Relaxed structures from a DFT study of C on O's site next to Si on Ga's site in Ga2O3 (C2/m)

They can include metastable forms and reference structures, such as a clean host or a free molecule. Learned potentials proposed many of the starting structures, and made any amorphous part.

A periodic cell (CGa67O101Si, charge -1), relaxed in DD-r2SCAN (26.5% exact exchange):
170
Lattice="-3.3153 -4.5262 -11.2031 -1.3831 -12.0698 5.6015 -10.7797 6.0349 -5.6015" pbc="T T T"
Ga -13.411 1.505 -15.148
O -12.931 -4.529 -13.373
O -12.95 -1.512 -13.385
O -12.975 1.492 -13.389
Ga -10.083 -2.998 -12.848
Ga -10.088 0.037 -12.841
O -9.116 -4.518 -12.553
O -9.11 -1.482 -12.556
Ga -13.295 -6.031 -12.215
Ga -13.28 -3.015 -12.233
Ga -13.293 -0.001 -12.229
O -5.347 -4.534 -11.557
O -11.411 -3.016 -11.554
O -11.413 -0.015 -11.554
O -11.407 -6.024 -11.499
O -13.441 -7.515 -10.815
O -7.375 -6.044 -10.849
O -13.443 -4.54 -10.822
O -7.377 -3.014 -10.842
O -13.457 -1.523 -10.834
Ga -11.589 -10.552 -10.153
Ga -5.502 -6.045 -10.178
Ga -5.518 -3.029 -10.169
Ga -11.576 -1.5 -10.161
Ga -11.574 1.529 -10.166
Ga -11.574 -7.539 -10.141
Ga -11.568 -4.519 -10.144
O -9.681 -7.538 -9.843
O -3.611 -6.042 -9.834
O -9.676 -4.53 -9.84
O -9.679 -1.514 -9.835
O -9.666 1.498 -9.834
Ga -8.703 -9.05 -9.567
Ga -8.69 -6.036 -9.556
Ga -8.698 -3.021 -9.553
Ga -8.695 -0.009 -9.548
O -11.935 -12.053 -8.999
O -11.904 -9.033 -9.004
O -5.836 -7.561 -9.024
O -5.861 -4.544 -9.018
O -11.894 -3.022 -9.01
O -5.832 -1.512 -9.01
O -11.902 0.002 -9.008
O -11.883 3.044 -9.041
O -11.816 -6.027 -8.864
O -8.257 -12.056 -7.799
O -8.276 -9.028 -7.797
O -8.208 -6.033 -7.803
O -8.269 -3.041 -7.785
O -8.244 -0.014 -7.786
Ga -5.392 -10.578 -7.265
Ga -5.386 -7.565 -7.26
Ga -5.403 -4.55 -7.258
Ga -11.459 3.022 -7.281
Ga -11.482 -8.995 -7.238
Si -11.466 -6.029 -7.223
Ga -11.475 -3.059 -7.242
Ga -5.347 -1.504 -7.243
Ga -11.451 -0.017 -7.244
O -4.405 -12.083 -6.974
O -10.485 -10.514 -6.971
O -4.396 -9.073 -6.973
O -10.508 -7.404 -7.048
O -4.414 -6.055 -6.964
O -10.508 -4.655 -7.046
O -4.431 -3.05 -6.966
O -10.474 -1.544 -6.968
O -10.475 1.505 -6.964
O -10.475 4.525 -6.934
Ga -8.595 -10.549 -6.65
Ga -8.593 -13.571 -6.65
Ga -8.575 -7.523 -6.646
Ga -8.576 -4.545 -6.637
Ga -2.527 -3.021 -6.624
Ga -8.58 -1.518 -6.635
Ga -8.577 1.5 -6.629
O -6.722 -13.581 -5.983
O -6.728 -10.555 -5.979
O -12.799 -9.143 -5.988
O -6.719 -7.545 -5.973
C -12.746 -6.033 -6.025
O -6.72 -4.536 -5.956
O -6.705 -1.511 -5.961
O -6.701 1.497 -5.955
O -8.766 -9.04 -5.261
O -8.759 -6.035 -5.263
O -8.758 -3.024 -5.254
O -8.757 -12.068 -5.246
O -2.685 -4.569 -5.233
O -2.732 -1.635 -5.24
O -8.747 -0.001 -5.238
O -8.749 3.015 -5.229
Ga -12.946 -7.46 -4.651
Ga -6.896 -12.074 -4.571
Ga -6.9 -9.047 -4.571
Ga -6.889 -6.029 -4.564
Ga -6.887 -3.014 -4.562
Ga -6.869 0.004 -4.56
Ga -6.889 3.026 -4.552
O -5.017 -15.115 -4.28
O -5.007 -12.067 -4.286
O -5.015 -9.024 -4.294
O -11.017 -7.567 -4.183
O -5.004 -6.03 -4.239
O -11.012 -4.496 -4.181
O -5.02 -3.029 -4.21
O -11.046 -1.497 -4.226
O -4.989 0 -4.22
O -11.058 1.506 -4.231
Ga -4.054 -13.596 -3.995
Ga -4.052 -10.541 -3.995
Ga -4.018 -7.537 -3.952
Ga -4.012 -4.524 -3.956
Ga -4.003 -1.521 -3.958
Ga -10.064 -9.068 -3.926
Ga -10.086 -6.033 -3.947
Ga -10.055 -2.997 -3.918
Ga -10.066 0.006 -3.936
Ga -10.083 3.019 -3.946
O -7.219 -10.56 -3.414
O -7.252 -7.535 -3.423
O -7.256 -4.524 -3.413
O -7.244 -1.504 -3.401
O -7.233 1.513 -3.403
O -3.631 -13.653 -2.255
O -3.628 -10.481 -2.257
O -9.601 -9.068 -2.165
O -3.579 -7.525 -2.196
O -9.61 -6.034 -2.176
O -3.563 -4.524 -2.192
O -9.592 -2.995 -2.154
O -3.584 -1.516 -2.185
O -3.588 1.518 -2.185
Ga -6.803 -7.527 -1.656
Ga -6.791 -4.517 -1.653
Ga -6.739 -10.568 -1.643
Ga -6.785 -1.499 -1.635
O -5.739 -12.069 -1.37
O -5.82 -9.022 -1.374
O -5.808 -6.023 -1.371
O -5.807 -3.012 -1.355
O -11.854 -4.523 -1.343
Ga -3.771 -12.067 -1.131
Ga -3.893 -0.001 -1.055
Ga -3.914 -9.045 -1.027
Ga -9.972 -7.543 -1.035
Ga -3.901 -6.033 -1.039
Ga -9.966 -4.526 -1.036
Ga -3.898 -3.018 -1.043
O -2.017 -8.957 -0.393
O -2.009 -6.017 -0.365
O -2.01 -3.02 -0.375
O -8.111 -7.531 -0.345
O -8.104 -4.516 -0.345
O -4.117 -10.434 0.355
O -4.069 -7.501 0.354
O -10.141 -6.02 0.376
O -4.06 -4.52 0.352
Ga -2.165 -10.641 0.947
Ga -2.173 -7.564 1.022
Ga -2.172 -4.537 1.017
O -6.399 -9.035 1.389
O -6.378 -6.027 1.363
Ga -5.387 -10.547 1.639
Ga -5.391 -7.54 1.637
O -2.495 -9.078 2.151
O -2.522 -6.043 2.177
O -2.599 -12.066 2.253
Ga -2.079 -9.071 3.912
Ga -2.07 -12.07 3.963

A periodic cell (CGa67O101Si, charge +1), relaxed in r2SCAN:
170
Lattice="-3.3555 -4.5596 -11.2827 -1.3864 -12.1589 5.6413 -10.8701 6.0794 -5.6413" pbc="T T T"
Ga -13.556 1.509 -15.275
O -13.046 -4.569 -13.484
O -13.051 -1.526 -13.5
O -13.096 1.494 -13.506
Ga -10.214 0 -12.954
Ga -10.191 -3.033 -12.948
O -9.193 -4.551 -12.663
O -9.206 -1.503 -12.661
Ga -13.388 -6.083 -12.315
Ga -13.402 -3.046 -12.333
Ga -13.428 -0.019 -12.339
O -5.397 -4.56 -11.651
O -11.514 -6.091 -11.614
O -11.522 -3.043 -11.638
O -11.534 -0.01 -11.645
O -13.544 -7.632 -10.866
O -7.448 -6.083 -10.932
O -13.564 -4.573 -10.917
O -7.454 -3.04 -10.927
O -13.575 -1.519 -10.931
Ga -11.684 1.483 -10.254
Ga -11.671 -10.644 -10.218
Ga -11.679 -7.575 -10.176
Ga -5.563 -6.087 -10.245
Ga -11.683 -4.561 -10.21
Ga -5.572 -3.04 -10.237
Ga -11.69 -1.534 -10.235
O -9.772 1.49 -9.951
O -3.65 -6.094 -9.95
O -9.772 -4.564 -9.907
O -9.782 -1.534 -9.907
O -9.782 -7.602 -9.809
Ga -8.764 -9.126 -9.613
Ga -8.768 -6.073 -9.612
Ga -8.782 -3.047 -9.612
Ga -8.778 -0.028 -9.623
O -11.876 3.083 -9.159
O -12.046 -12.149 -9.086
O -5.907 -7.608 -9.09
O -5.913 -4.569 -9.088
O -12.049 -3.039 -9.07
O -5.92 -1.519 -9.083
O -12.045 -0.002 -9.08
O -12.018 -6.073 -9.029
O -11.916 -9.08 -8.813
O -8.321 0.003 -7.851
O -8.369 -12.145 -7.842
O -8.294 -9.146 -7.845
O -8.299 -6.072 -7.841
O -8.308 -3.035 -7.84
Ga -5.44 -13.678 -7.296
Ga -5.409 -10.653 -7.306
Ga -5.459 -7.613 -7.307
Ga -5.462 -4.571 -7.31
Ga -11.571 -3.046 -7.297
Ga -5.466 -1.522 -7.306
Ga -11.575 -0.005 -7.304
Ga -11.562 3.047 -7.329
Si -11.564 -9.159 -7.196
Ga -11.542 -6.122 -7.245
O -10.562 4.566 -7.062
O -4.42 -12.177 -7.009
O -10.684 -10.557 -7.022
O -4.44 -9.12 -7.023
O -4.464 -6.091 -7.022
O -10.577 -4.553 -7.006
O -4.476 -3.046 -7.026
O -10.582 -1.52 -7.014
O -10.585 1.522 -7.041
Ga -8.677 -13.679 -6.686
Ga -8.624 -10.64 -6.675
Ga -8.669 -7.606 -6.695
Ga -8.664 -4.552 -6.68
Ga -2.581 -3.065 -6.729
Ga -8.674 -1.519 -6.68
Ga -8.68 1.519 -6.702
C -10.664 -7.7 -6.49
O -12.874 -9.22 -6.154
O -6.784 -13.68 -6.005
O -6.737 -10.677 -6.004
O -6.795 -7.611 -6.002
O -12.976 -6.047 -5.988
O -6.768 -4.543 -5.985
O -6.788 -1.509 -5.992
O -6.796 1.539 -6.018
O -8.841 -12.162 -5.296
O -2.694 -4.538 -5.284
O -8.834 -3.029 -5.266
O -2.714 -1.564 -5.291
O -8.84 0.009 -5.286
O -8.84 3.049 -5.307
O -8.747 -9.249 -5.239
O -8.765 -5.999 -5.243
O -11.001 -7.636 -4.895
Ga -13.142 -7.556 -4.66
Ga -6.934 -12.163 -4.598
Ga -6.91 -9.132 -4.58
Ga -6.924 -6.067 -4.575
Ga -6.954 -3.041 -4.579
Ga -6.959 -0.001 -4.593
Ga -6.951 3.037 -4.609
O -5.049 -15.203 -4.274
O -5.026 -12.165 -4.266
O -5.016 -9.117 -4.272
O -5.022 -6.079 -4.267
O -11.165 -4.562 -4.271
O -5.044 -3.039 -4.261
O -11.161 -1.529 -4.252
O -5.047 0.005 -4.272
O -11.158 1.511 -4.278
Ga -4.057 -13.687 -3.971
Ga -4.037 -10.643 -3.981
Ga -10.121 -9.19 -4.036
Ga -4.028 -7.598 -3.975
Ga -10.122 -6.041 -4.027
Ga -4.044 -4.553 -3.985
Ga -10.165 -3.041 -3.959
Ga -4.067 -1.517 -3.986
Ga -10.168 -0.008 -3.974
Ga -10.173 3.031 -3.988
O -7.262 -10.655 -3.424
O -7.287 -7.601 -3.435
O -7.281 -4.551 -3.393
O -7.3 -1.516 -3.423
O -7.303 1.528 -3.443
O -9.768 -9.091 -2.261
O -3.599 -13.688 -2.199
O -3.592 -10.629 -2.205
O -3.574 -7.593 -2.2
O -9.76 -6.106 -2.239
O -3.561 -4.548 -2.215
O -9.686 -3.062 -2.179
O -3.564 -1.516 -2.221
O -3.578 1.524 -2.209
Ga -6.819 -10.642 -1.653
Ga -6.819 -7.595 -1.664
Ga -6.832 -1.513 -1.651
Ga -6.824 -4.55 -1.62
O -5.846 -12.171 -1.358
O -5.837 -9.115 -1.365
O -5.834 -6.074 -1.356
O -11.959 -4.557 -1.358
O -5.84 -3.029 -1.327
Ga -3.948 -12.146 -1.071
Ga -3.921 -3.034 -1.053
Ga -3.93 0.003 -1.054
Ga -3.93 -9.112 -1.042
Ga -10.052 -7.604 -1.045
Ga -3.92 -6.073 -1.049
Ga -10.06 -4.562 -1.02
O -2.043 -9.116 -0.352
O -8.176 -7.59 -0.374
O -2.037 -6.079 -0.357
O -2.029 -3.037 -0.388
O -8.158 -4.567 -0.273
O -4.111 -10.632 0.372
O -4.093 -7.594 0.365
O -10.201 -6.052 0.386
O -4.089 -4.557 0.355
Ga -2.217 -10.623 1.039
Ga -2.196 -4.569 1.043
Ga -2.202 -7.602 1.051
O -6.438 -9.109 1.373
O -6.428 -6.073 1.39
Ga -5.45 -10.629 1.664
Ga -5.432 -7.598 1.657
O -2.459 -12.182 2.196
O -2.557 -9.122 2.215
O -2.545 -6.087 2.208
Ga -2.081 -12.152 3.993

A periodic cell (CGa67O101Si, net moment 1 μB), relaxed in r2SCAN:
170
Lattice="-3.3555 -4.5596 -11.2827 -1.3864 -12.1589 5.6413 -10.8701 6.0794 -5.6413" pbc="T T T"
Ga -13.552 1.511 -15.272
O -13.055 -4.561 -13.491
O -13.063 -1.526 -13.496
O -13.097 1.493 -13.502
Ga -10.22 -0.01 -12.956
Ga -10.191 -3.04 -12.944
O -9.194 -4.556 -12.656
O -9.21 -1.509 -12.654
Ga -13.399 -6.078 -12.325
Ga -13.42 -3.044 -12.334
Ga -13.435 -0.015 -12.336
O -11.52 -6.084 -11.634
O -5.4 -4.557 -11.641
O -11.528 -3.041 -11.641
O -11.535 -0.016 -11.644
O -13.558 -7.625 -10.888
O -7.452 -6.082 -10.928
O -13.584 -4.556 -10.935
O -7.457 -3.037 -10.919
O -13.586 -1.518 -10.929
Ga -11.678 1.494 -10.258
Ga -11.688 -10.657 -10.225
Ga -11.689 -7.582 -10.185
Ga -5.566 -6.082 -10.242
Ga -11.694 -4.557 -10.228
Ga -5.569 -3.037 -10.234
Ga -11.695 -1.529 -10.235
O -3.655 -6.092 -9.933
O -9.78 -4.565 -9.904
O -9.784 -1.526 -9.904
O -9.777 1.508 -9.938
O -9.78 -7.606 -9.848
Ga -8.763 -9.13 -9.601
Ga -8.773 -6.074 -9.601
Ga -8.789 -3.045 -9.607
Ga -8.786 -0.009 -9.618
O -12.051 -12.174 -9.086
O -5.906 -7.605 -9.094
O -12.078 -6.053 -9.08
O -5.901 -4.559 -9.083
O -12.053 -3.035 -9.076
O -5.912 -1.516 -9.078
O -12.046 -0.001 -9.083
O -11.986 3.05 -9.141
O -12.022 -9.171 -8.914
O -8.19 -9.184 -7.865
O -8.225 -6.043 -7.855
O -8.369 -12.147 -7.835
O -8.313 -3.036 -7.837
O -8.32 -0.001 -7.847
Ga -5.443 -13.678 -7.299
Ga -5.437 -10.646 -7.307
Si -11.563 -9.17 -7.306
Ga -5.475 -7.608 -7.309
Ga -11.548 -6.124 -7.289
Ga -5.46 -4.563 -7.304
Ga -11.572 -3.045 -7.302
Ga -5.445 -1.523 -7.303
Ga -11.574 -0.002 -7.31
Ga -11.573 3.043 -7.337
O -10.683 -10.571 -7.069
O -4.437 -12.167 -7.012
O -4.459 -9.117 -7.025
C -10.578 -7.724 -7.004
O -4.473 -6.09 -7.018
O -10.583 -4.552 -7.019
O -4.455 -3.045 -7.021
O -10.583 -1.518 -7.017
O -10.584 1.523 -7.04
O -10.579 4.563 -7.036
Ga -8.682 -13.675 -6.679
Ga -8.648 -10.627 -6.674
Ga -8.664 -7.61 -6.728
Ga -8.675 -4.563 -6.677
Ga -2.542 -3.054 -6.72
Ga -8.672 -1.522 -6.68
Ga -8.671 1.518 -6.695
O -12.822 -9.211 -6.183
O -6.786 -13.678 -6.002
O -6.754 -10.673 -5.989
O -6.805 -7.607 -5.998
O -12.934 -6.047 -5.977
O -6.77 -4.54 -5.979
O -6.777 -1.513 -5.996
O -6.778 1.518 -6.001
O -8.85 -12.157 -5.292
O -2.689 -4.543 -5.294
O -8.832 -3.028 -5.27
O -2.664 -1.56 -5.289
O -8.834 0.004 -5.286
O -8.838 3.037 -5.293
O -8.796 -9.214 -5.243
O -8.806 -6.021 -5.246
Ga -6.939 -12.159 -4.597
Ga -6.944 -9.131 -4.579
Ga -13.06 -7.542 -4.588
Ga -6.951 -6.068 -4.58
Ga -6.941 -3.041 -4.585
Ga -6.939 -0.007 -4.596
Ga -6.947 3.027 -4.604
O -5.044 -15.198 -4.272
O -5.028 -12.162 -4.265
O -5.035 -9.118 -4.268
O -11.149 -7.59 -4.296
O -5.034 -6.074 -4.27
O -5.025 -3.033 -4.266
O -11.158 -1.528 -4.26
O -5.022 -0.006 -4.268
O -11.16 1.512 -4.281
O -11.17 -4.554 -4.246
Ga -4.051 -13.682 -3.974
Ga -4.041 -10.639 -3.98
Ga -10.17 -9.129 -3.998
Ga -4.048 -7.597 -3.978
Ga -10.155 -6.064 -3.976
Ga -4.038 -4.556 -3.989
Ga -10.163 -3.043 -3.964
Ga -4.02 -1.522 -3.989
Ga -10.169 -0.006 -3.981
Ga -10.175 3.033 -3.987
O -7.272 -10.657 -3.419
O -7.295 -7.599 -3.432
O -7.282 -4.547 -3.402
O -7.292 -1.518 -3.43
O -7.293 1.514 -3.438
O -3.584 -13.683 -2.205
O -3.586 -10.631 -2.204
O -9.716 -9.12 -2.218
O -3.584 -7.595 -2.204
O -9.701 -6.074 -2.192
O -3.572 -4.556 -2.214
O -9.691 -3.049 -2.185
O -3.568 -1.519 -2.211
O -3.589 1.527 -2.198
Ga -6.814 -10.648 -1.65
Ga -6.83 -7.599 -1.661
Ga -6.83 -1.517 -1.656
Ga -6.834 -4.553 -1.625
O -5.827 -12.171 -1.358
O -5.839 -9.116 -1.366
O -5.843 -6.077 -1.359
O -11.963 -4.556 -1.36
O -5.84 -3.034 -1.344
Ga -3.916 -12.154 -1.053
Ga -10.054 -7.605 -1.055
Ga -3.925 -3.038 -1.05
Ga -3.931 -9.114 -1.042
Ga -3.928 -6.075 -1.048
Ga -10.055 -4.56 -1.022
Ga -3.93 0.001 -1.048
O -2.043 -9.109 -0.355
O -8.17 -7.601 -0.359
O -2.039 -6.079 -0.364
O -2.034 -3.041 -0.383
O -8.159 -4.558 -0.283
O -4.104 -10.627 0.364
O -4.097 -7.592 0.364
O -10.216 -6.072 0.379
O -4.093 -4.56 0.353
Ga -2.21 -10.624 1.046
Ga -2.199 -7.601 1.045
Ga -2.2 -4.566 1.039
O -6.428 -9.117 1.378
O -6.432 -6.074 1.39
Ga -5.433 -10.635 1.668
Ga -5.435 -7.597 1.662
O -2.567 -12.141 2.222
O -2.565 -9.113 2.213
O -2.535 -6.09 2.199
Ga -2.089 -12.151 3.991

A periodic cell (CGa67O101Si, charge -1), relaxed in r2SCAN:
170
Lattice="-3.3555 -4.5596 -11.2827 -1.3864 -12.1589 5.6413 -10.8701 6.0794 -5.6413" pbc="T T T"
Ga -13.521 -1.519 -15.254
Ga -13.535 1.515 -15.253
O -13.039 -4.563 -13.467
O -13.058 -1.523 -13.479
O -13.083 1.503 -13.483
Ga -10.178 -3.021 -12.942
Ga -10.183 0.036 -12.935
O -9.203 -4.552 -12.645
O -9.197 -1.493 -12.648
Ga -13.414 -6.075 -12.301
Ga -13.399 -3.038 -12.321
Ga -13.412 -0.001 -12.318
O -11.51 -6.068 -11.578
O -5.402 -4.567 -11.637
O -11.514 -3.037 -11.633
O -11.516 -0.013 -11.634
O -13.56 -7.571 -10.893
O -7.447 -6.089 -10.929
O -13.562 -4.573 -10.9
O -7.449 -3.037 -10.922
O -13.575 -1.533 -10.913
Ga -5.557 -6.089 -10.25
Ga -11.691 -10.63 -10.225
Ga -11.677 -7.594 -10.211
Ga -11.67 -4.552 -10.214
Ga -5.574 -3.052 -10.242
Ga -11.678 -1.511 -10.232
Ga -11.676 1.541 -10.237
O -9.769 -7.593 -9.911
O -3.652 -6.088 -9.901
O -9.764 -4.563 -9.908
O -9.766 -1.524 -9.903
O -9.753 1.511 -9.902
Ga -8.783 -9.117 -9.634
Ga -8.77 -6.08 -9.622
Ga -8.778 -3.043 -9.619
Ga -8.774 -0.007 -9.614
O -12.048 -12.141 -9.063
O -12.015 -9.099 -9.068
O -5.903 -7.617 -9.089
O -5.928 -4.577 -9.083
O -12.006 -3.044 -9.074
O -5.9 -1.524 -9.076
O -12.015 0.002 -9.072
O -11.994 3.069 -9.108
O -11.927 -6.072 -8.923
O -8.322 -12.146 -7.855
O -8.343 -9.095 -7.853
O -8.274 -6.078 -7.858
O -8.336 -3.063 -7.84
O -8.309 -0.013 -7.84
Ga -5.443 -10.655 -7.319
Ga -11.58 -9.063 -7.291
Ga -5.437 -7.62 -7.314
Si -11.567 -6.074 -7.274
Ga -5.454 -4.583 -7.313
Ga -11.573 -3.08 -7.295
Ga -5.399 -1.515 -7.298
Ga -11.549 -0.016 -7.298
Ga -11.557 3.045 -7.336
O -10.602 -7.457 -7.098
O -10.602 -4.691 -7.096
O -4.448 -12.173 -7.026
O -10.574 -10.592 -7.023
O -4.439 -9.139 -7.026
O -4.457 -6.099 -7.016
O -4.474 -3.071 -7.018
O -10.564 -1.555 -7.019
O -10.565 1.517 -7.015
O -10.565 4.559 -6.985
Ga -8.668 -13.671 -6.698
Ga -8.67 -10.627 -6.699
Ga -8.65 -7.579 -6.694
Ga -8.652 -4.578 -6.685
Ga -2.556 -3.043 -6.673
Ga -8.656 -1.529 -6.683
Ga -8.653 1.511 -6.677
C -12.853 -6.078 -6.064
O -6.781 -13.682 -6.024
O -6.786 -10.633 -6.019
O -12.905 -9.207 -6.027
O -6.777 -7.601 -6.013
O -6.779 -4.569 -5.997
O -6.765 -1.522 -6.001
O -6.761 1.509 -5.994
O -8.832 -12.157 -5.286
O -8.841 -9.107 -5.301
O -8.832 -6.079 -5.302
O -2.712 -4.599 -5.273
O -8.833 -3.047 -5.294
O -2.761 -1.64 -5.283
O -8.823 -0.001 -5.278
O -8.825 3.038 -5.268
Ga -13.049 -7.514 -4.685
Ga -6.954 -12.163 -4.603
Ga -6.959 -9.114 -4.603
Ga -6.947 -6.074 -4.596
Ga -6.946 -3.036 -4.593
Ga -6.928 0.004 -4.591
Ga -6.948 3.049 -4.583
O -5.061 -15.226 -4.307
O -5.05 -12.157 -4.313
O -5.059 -9.092 -4.322
O -5.048 -6.075 -4.268
O -11.136 -1.509 -4.254
O -11.148 1.516 -4.259
O -11.105 -7.62 -4.211
O -11.101 -4.531 -4.211
O -5.064 -3.051 -4.238
O -5.033 0 -4.248
Ga -4.09 -13.697 -4.018
Ga -4.088 -10.619 -4.017
Ga -10.145 -9.133 -3.951
Ga -4.054 -7.593 -3.978
Ga -10.164 -6.077 -3.97
Ga -4.048 -4.557 -3.982
Ga -4.039 -1.532 -3.986
Ga -10.149 0.005 -3.962
Ga -10.138 -3.021 -3.943
O -7.289 -10.638 -3.439
O -7.321 -7.59 -3.448
O -7.326 -4.558 -3.438
O -7.314 -1.515 -3.426
O -7.302 1.524 -3.428
O -3.648 -13.754 -2.268
O -3.645 -10.559 -2.27
O -9.669 -9.134 -2.179
O -3.599 -7.581 -2.211
O -9.676 -6.078 -2.189
O -3.583 -4.557 -2.208
O -9.66 -3.017 -2.168
O -3.606 -1.527 -2.201
O -3.61 1.529 -2.202
Ga -6.795 -10.647 -1.658
Ga -6.858 -7.583 -1.671
Ga -6.846 -4.551 -1.667
Ga -6.84 -1.511 -1.649
O -5.785 -12.158 -1.384
O -5.867 -9.089 -1.387
O -5.855 -6.068 -1.384
O -11.947 -4.556 -1.355
O -5.854 -3.035 -1.367
Ga -3.802 -12.156 -1.13
Ga -3.93 -3.041 -1.052
Ga -3.924 -0.001 -1.064
Ga -3.947 -9.112 -1.036
Ga -10.051 -7.598 -1.042
Ga -3.932 -6.077 -1.049
Ga -10.045 -4.559 -1.042
O -2.033 -9.027 -0.393
O -2.025 -6.064 -0.365
O -2.026 -3.042 -0.376
O -8.173 -7.587 -0.345
O -8.166 -4.549 -0.344
O -4.15 -10.517 0.353
O -4.1 -7.56 0.354
O -10.219 -6.065 0.377
O -4.091 -4.554 0.351
Ga -2.178 -10.72 0.953
Ga -2.188 -7.62 1.031
Ga -2.187 -4.57 1.026
O -6.447 -9.102 1.4
O -6.425 -6.072 1.374
Ga -5.427 -10.625 1.652
Ga -5.431 -7.595 1.651
O -2.519 -9.147 2.165
O -2.548 -6.087 2.192
O -2.625 -12.156 2.267
Ga -2.089 -9.138 3.937
Ga -2.081 -12.159 3.986
